Relaxed crystal structures

Sr23SnSi8O40 (P4), relaxed in r2SCAN:
{"group": "P4", "cell": {"a": 9.834, "c": 10.799}, "sites": [["Sn", "1a", 0, 0, 0.2988], ["Sr", "1a", 0, 0, 0.7646], ["Sr", "1b", 0.5, 0.5, 0.257], ["Sr", "1b", 0.5, 0.5, 0.7581], ["Sr", "2c", 0, 0.5, 0.2382], ["Sr", "2c", 0, 0.5, 0.7484], ["Sr", "4d", 0.0612, 0.245, 0.0044], ["Sr", "4d", 0.4382, 0.2491, -0.0013], ["Sr", "4d", 0.2583, 0.0633, 0.5], ["Sr", "4d", 0.2519, 0.4357, 0.501], ["Si", "4d", 0.2522, 0.2501, 0.2506], ["Si", "4d", 0.2511, 0.249, 0.7495], ["O", "1a", 0, 0, -0.013], ["O", "1a", 0, 0, 0.4943], ["O", "1b", 0.5, 0.5, 0.0268], ["O", "1b", 0.5, 0.5, 0.5291], ["O", "2c", 0, 0.5, 0.9744], ["O", "2c", 0, 0.5, 0.4709], ["O", "4d", 0.38, 0.2802, 0.3436], ["O", "4d", 0.1246, 0.2205, 0.3453], ["O", "4d", 0.2207, 0.3789, 0.1594], ["O", "4d", 0.2848, 0.1235, 0.1579], ["O", "4d", 0.3793, 0.223, 0.6556], ["O", "4d", 0.1195, 0.2695, 0.6582], ["O", "4d", 0.2762, 0.3815, 0.8379], ["O", "4d", 0.2312, 0.1215, 0.8439]]}

Sr23HgSi8O40 (P2), relaxed in r2SCAN:
{"group": "P2", "cell": {"a": 9.718, "b": 9.923, "c": 10.822, "beta": 89.65}, "sites": [["Hg", "1a", 0, 0.0413, 0], ["Sr", "1a", 0, 0.4337, 0], ["Sr", "1c", 0.5, 0.5615, 0], ["Sr", "1c", 0.5, 0.9398, 0], ["Sr", "2e", 0.3048, 0.2561, -0.0062], ["Sr", "2e", 0.1834, 0.7467, 0.011], ["Sr", "2e", 0.1876, 0.2521, 0.5077], ["Sr", "2e", 0.3131, 0.7501, 0.4917], ["Sr", "1b", 0, 0.9389, 0.5], ["Sr", "1b", 0, 0.5611, 0.5], ["Sr", "1d", 0.5, 0.062, 0.5], ["Sr", "1d", 0.5, 0.4401, 0.5], ["Sr", "2e", 0.2363, 0.0175, 0.242], ["Sr", "2e", 0.2359, -0.0084, 0.7399], ["Sr", "2e", 0.2524, 0.4858, 0.2591], ["Sr", "2e", 0.2555, 0.5129, 0.7564], ["Si", "2e", -0.0002, 0.2599, 0.2515], ["Si", "2e", 0.5005, 0.7613, 0.2467], ["Si", "2e", 0.5019, 0.2441, 0.2487], ["Si", "2e", 0.0011, 0.7397, 0.2548], ["O", "2e", 0.2156, 0.0137, 0.9755], ["O", "2e", 0.2441, -0.0023, 0.4714], ["O", "2e", 0.2545, 0.5065, 0.0294], ["O", "2e", 0.258, 0.4973, 0.5291], ["O", "2e", 0.135, 0.2494, 0.1621], ["O", "2e", 0.8677, 0.2998, 0.1678], ["O", "2e", 0.028, 0.3775, 0.3541], ["O", "2e", 0.9767, 0.1228, 0.3345], ["O", "2e", 0.6275, 0.7428, 0.1465], ["O", "2e", 0.3682, 0.8014, 0.1616], ["O", "2e", 0.5367, 0.8787, 0.3467], ["O", "2e", 0.4759, 0.6244, 0.329], ["O", "2e", 0.0319, 0.875, 0.1756], ["O", "2e", 0.9674, 0.6223, 0.1535], ["O", "2e", 0.8716, 0.7648, 0.3499], ["O", "2e", 0.1317, 0.6997, 0.3405], ["O", "2e", 0.528, 0.3779, 0.1626], ["O", "2e", 0.4665, 0.1234, 0.1501], ["O", "2e", 0.3761, 0.2696, 0.3478], ["O", "2e", 0.6336, 0.2049, 0.3338]]}

Sr23Si8XeO40 (P4), relaxed in r2SCAN:
{"group": "P4", "cell": {"a": 9.895, "c": 10.609}, "sites": [["Xe", "1a", 0, 0, 0.252], ["Sr", "1a", 0, 0, 0.7496], ["Sr", "1b", 0.5, 0.5, 0.2406], ["Sr", "1b", 0.5, 0.5, 0.7613], ["Sr", "2c", 0, 0.5, 0.2508], ["Sr", "2c", 0, 0.5, 0.7387], ["Sr", "4d", 0.0622, 0.2569, 0.0122], ["Sr", "4d", 0.4326, 0.2498, -0.0109], ["Sr", "4d", 0.2548, 0.0648, 0.4826], ["Sr", "4d", 0.2536, 0.4338, 0.5073], ["Si", "4d", 0.2667, 0.2648, 0.2487], ["Si", "4d", 0.2366, 0.2371, 0.7472], ["O", "1a", 0, 0, 0.0495], ["O", "1a", 0, 0, 0.4588], ["O", "1b", 0.5, 0.5, -0.0077], ["O", "1b", 0.5, 0.5, 0.5386], ["O", "2c", 0, 0.5, 0.9804], ["O", "2c", 0, 0.5, 0.4888], ["O", "4d", 0.395, 0.2813, 0.3444], ["O", "4d", 0.1363, 0.2728, 0.3419], ["O", "4d", 0.2554, 0.3829, 0.1414], ["O", "4d", 0.2865, 0.1262, 0.1671], ["O", "4d", 0.3686, 0.2117, 0.658], ["O", "4d", 0.1069, 0.2364, 0.6513], ["O", "4d", 0.2525, 0.3806, 0.8223], ["O", "4d", 0.2172, 0.1214, 0.8565]]}

Sr23HgSi8O40 (P4), relaxed in r2SCAN:
{"group": "P4", "cell": {"a": 9.852, "c": 10.616}, "sites": [["Hg", "1a", 0, 0, 0.2558], ["Sr", "1a", 0, 0, 0.7486], ["Sr", "1b", 0.5, 0.5, 0.2417], ["Sr", "1b", 0.5, 0.5, 0.7608], ["Sr", "2c", 0, 0.5, 0.2507], ["Sr", "2c", 0, 0.5, 0.742], ["Sr", "4d", 0.0632, 0.2531, 0.0156], ["Sr", "4d", 0.4326, 0.2491, 0.9899], ["Sr", "4d", 0.2527, 0.0661, 0.4828], ["Sr", "4d", 0.2522, 0.4338, 0.5083], ["Si", "4d", 0.265, 0.2639, 0.2495], ["Si", "4d", 0.2363, 0.2362, 0.7483], ["O", "1a", 0, 0, 0.0632], ["O", "1a", 0, 0, 0.4499], ["O", "1b", 0.5, 0.5, -0.0086], ["O", "1b", 0.5, 0.5, 0.5378], ["O", "2c", 0, 0.5, 0.9845], ["O", "2c", 0, 0.5, 0.4897], ["O", "4d", 0.3919, 0.2789, 0.3473], ["O", "4d", 0.1313, 0.2696, 0.339], ["O", "4d", 0.2572, 0.3845, 0.1441], ["O", "4d", 0.2838, 0.1255, 0.1671], ["O", "4d", 0.3701, 0.2131, 0.6605], ["O", "4d", 0.1076, 0.2341, 0.6506], ["O", "4d", 0.2496, 0.3799, 0.8243], ["O", "4d", 0.2172, 0.119, 0.8567]]}

Sr23Si8TeO40 (P2), relaxed in r2SCAN:
{"group": "P2", "cell": {"a": 9.792, "b": 9.894, "c": 10.871, "beta": 89.56}, "sites": [["Te", "1a", 0, 0.982, 0], ["Sr", "1a", 0, 0.4355, 0], ["Sr", "1c", 0.5, 0.5494, 0], ["Sr", "1c", 0.5, 0.9355, 0], ["Sr", "2e", 0.2961, 0.2457, 0.9936], ["Sr", "2e", 0.1947, 0.7336, 0.0158], ["Sr", "2e", 0.1875, 0.2547, 0.5033], ["Sr", "2e", 0.3128, 0.7488, 0.4916], ["Sr", "1b", 0, 0.946, 0.5], ["Sr", "1b", 0, 0.5673, 0.5], ["Sr", "1d", 0.5, 0.0623, 0.5], ["Sr", "1d", 0.5, 0.4401, 0.5], ["Sr", "2e", 0.2519, 0.0182, 0.2488], ["Sr", "2e", 0.2363, 0.9933, 0.7337], ["Sr", "2e", 0.2547, 0.4836, 0.2624], ["Sr", "2e", 0.2483, 0.5104, 0.7534], ["Si", "2e", 0.0023, 0.2623, 0.2542], ["Si", "2e", 0.5034, 0.7544, 0.2489], ["Si", "2e", 0.5078, 0.2441, 0.2486], ["Si", "2e", 0.002, 0.7508, 0.2568], ["O", "2e", 0.2263, -0.0107, 0.9729], ["O", "2e", 0.2469, 0.998, 0.4731], ["O", "2e", 0.2531, 0.4952, 0.0338], ["O", "2e", 0.2571, 0.4975, 0.5267], ["O", "2e", 0.1424, 0.2431, 0.1746], ["O", "2e", 0.8754, 0.2992, 0.1642], ["O", "2e", 0.026, 0.3897, 0.3485], ["O", "2e", 0.971, 0.1351, 0.3467], ["O", "2e", 0.6274, 0.7237, 0.1503], ["O", "2e", 0.3733, 0.7968, 0.1641], ["O", "2e", 0.5406, 0.8768, 0.3444], ["O", "2e", 0.4734, 0.6226, 0.3364], ["O", "2e", 0.0294, 0.9053, 0.2033], ["O", "2e", 0.9709, 0.6443, 0.1461], ["O", "2e", 0.8732, 0.7628, 0.3529], ["O", "2e", 0.1339, 0.7052, 0.336], ["O", "2e", 0.5376, 0.3783, 0.1651], ["O", "2e", 0.4719, 0.1239, 0.1496], ["O", "2e", 0.3823, 0.2672, 0.3478], ["O", "2e", 0.6378, 0.2045, 0.3344]]}

Sr23CdSi8O40 (P4), relaxed in r2SCAN:
{"group": "P4", "cell": {"a": 9.887, "c": 10.714}, "sites": [["Cd", "1a", 0, 0, 0.2671], ["Sr", "1a", 0, 0, 0.7481], ["Sr", "1b", 0.5, 0.5, 0.2586], ["Sr", "1b", 0.5, 0.5, 0.7623], ["Sr", "2c", 0, 0.5, 0.2357], ["Sr", "2c", 0, 0.5, 0.7382], ["Sr", "4d", 0.0574, 0.2478, 0.006], ["Sr", "4d", 0.4419, 0.2495, 0.9953], ["Sr", "4d", 0.2488, 0.0607, 0.4917], ["Sr", "4d", 0.249, 0.4441, 0.502], ["Si", "4d", 0.2502, 0.2502, 0.2473], ["Si", "4d", 0.2458, 0.2461, 0.7487], ["O", "1a", 0, 0, 0.0609], ["O", "1a", 0, 0, 0.5213], ["O", "1b", 0.5, 0.5, 0.0269], ["O", "1b", 0.5, 0.5, 0.5344], ["O", "2c", 0, 0.5, 0.9665], ["O", "2c", 0, 0.5, 0.4648], ["O", "4d", 0.37, 0.2852, 0.3478], ["O", "4d", 0.1176, 0.2086, 0.3303], ["O", "4d", 0.2181, 0.3802, 0.1579], ["O", "4d", 0.2952, 0.129, 0.1533], ["O", "4d", 0.3744, 0.2099, 0.659], ["O", "4d", 0.1206, 0.2783, 0.6532], ["O", "4d", 0.2808, 0.3759, 0.8375], ["O", "4d", 0.2086, 0.1221, 0.8441]]}

Sr24Si7O36(SeO4) (P2), relaxed in r2SCAN:
{"group": "P2", "cell": {"a": 9.937, "b": 10.638, "c": 10.03, "beta": 89.46}, "sites": [["Se", "1a", 0, 0.2776, 0], ["Si", "1d", 0.5, 0.2508, 0.5], ["Si", "1b", 0, 0.2454, 0.5], ["Si", "1c", 0.5, 0.2536, 0], ["Si", "1a", 0, 0.7504, 0], ["Si", "1d", 0.5, 0.7502, 0.5], ["Si", "1b", 0, 0.7492, 0.5], ["Si", "1c", 0.5, 0.7533, 0], ["Sr", "2e", 0.0054, 0.0144, 0.1929], ["Sr", "2e", 0.5019, -0.0006, 0.3083], ["Sr", "2e", 0.3091, 0.0016, -0.0018], ["Sr", "2e", 0.1905, -0.0045, 0.4999], ["Sr", "2e", 0.1992, 0.5073, 0.0079], ["Sr", "2e", 0.3084, 0.5011, 0.5001], ["Sr", "2e", 0.0029, 0.4949, 0.3104], ["Sr", "2e", 0.5045, 0.5032, 0.1934], ["Sr", "2e", 0.247, 0.2408, 0.7405], ["Sr", "2e", 0.2411, 0.739, 0.7503], ["Sr", "2e", 0.2667, 0.257, 0.2601], ["Sr", "2e", 0.2465, 0.7669, 0.2494], ["O", "2e", 0.2511, 0.9715, 0.7516], ["O", "2e", 0.245, 0.4711, 0.755], ["O", "2e", 0.2513, 0.027, 0.2484], ["O", "2e", 0.254, 0.5341, 0.2521], ["O", "2e", 0.1268, 0.1677, 0.9657], ["O", "2e", 0.0449, 0.2969, 0.1784], ["O", "2e", 0.629, 0.1579, 0.4782], ["O", "2e", 0.5195, 0.3448, 0.627], ["O", "2e", 0.0434, 0.1486, 0.6177], ["O", "2e", 0.1272, 0.3402, 0.4696], ["O", "2e", 0.5349, 0.161, 0.1259], ["O", "2e", 0.6253, 0.3464, 0.961], ["O", "2e", 0.1272, 0.8427, 0.0314], ["O", "2e", 0.9705, 0.6545, 0.1253], ["O", "2e", 0.625, 0.8424, 0.5391], ["O", "2e", 0.4585, 0.6585, 0.6246], ["O", "2e", 0.9697, 0.842, 0.6273], ["O", "2e", 0.1268, 0.6569, 0.5325], ["O", "2e", 0.4626, 0.8457, 0.1248], ["O", "2e", 0.6258, 0.6612, 0.0371]]}

Sr23HgSi8O40 (Pmm2), relaxed in r2SCAN:
{"group": "Pmm2", "cell": {"a": 9.594, "b": 10.881, "c": 9.773}, "sites": [["Sr", "1a", 0, 0, 0], ["Sr", "1a", 0, 0, 0.3622], ["Sr", "1b", 0, 0.5, 0.4954], ["Sr", "1b", 0, 0.5, 0.8607], ["Sr", "1c", 0.5, 0, 0.5017], ["Sr", "1c", 0.5, 0, 0.864], ["Sr", "1d", 0.5, 0.5, 0.0062], ["Sr", "2e", 0.1794, 0, 0.6814], ["Sr", "2e", 0.319, 0, 0.1801], ["Sr", "2f", 0.1876, 0.5, 0.1738], ["Sr", "2f", 0.3232, 0.5, 0.6836], ["Sr", "4i", 0.2502, 0.2473, 0.9331], ["Sr", "4i", 0.2607, 0.2479, 0.4276], ["Hg", "1d", 0.5, 0.5, 0.3822], ["Si", "2g", 0, 0.2511, 0.1841], ["Si", "2g", 0, 0.2533, 0.6711], ["Si", "2h", 0.5, 0.2456, 0.691], ["Si", "2h", 0.5, 0.249, 0.1742], ["O", "2e", 0.244, 0, 0.9328], ["O", "2e", 0.2548, 0, 0.4324], ["O", "2f", 0.2472, 0.5, 0.9247], ["O", "2f", 0.2805, 0.5, 0.4165], ["O", "2g", 0, 0.1548, 0.5456], ["O", "2g", 0, 0.1687, 0.8097], ["O", "2g", 0, 0.341, 0.0499], ["O", "2g", 0, 0.346, 0.3144], ["O", "2h", 0.5, 0.1483, 0.0499], ["O", "2h", 0.5, 0.1645, 0.3136], ["O", "2h", 0.5, 0.3325, 0.5568], ["O", "2h", 0.5, 0.3398, 0.8209], ["O", "4i", 0.1336, 0.1583, 0.1862], ["O", "4i", 0.134, 0.3464, 0.6624], ["O", "4i", 0.3624, 0.3352, 0.1617], ["O", "4i", 0.3652, 0.1543, 0.6918]]}
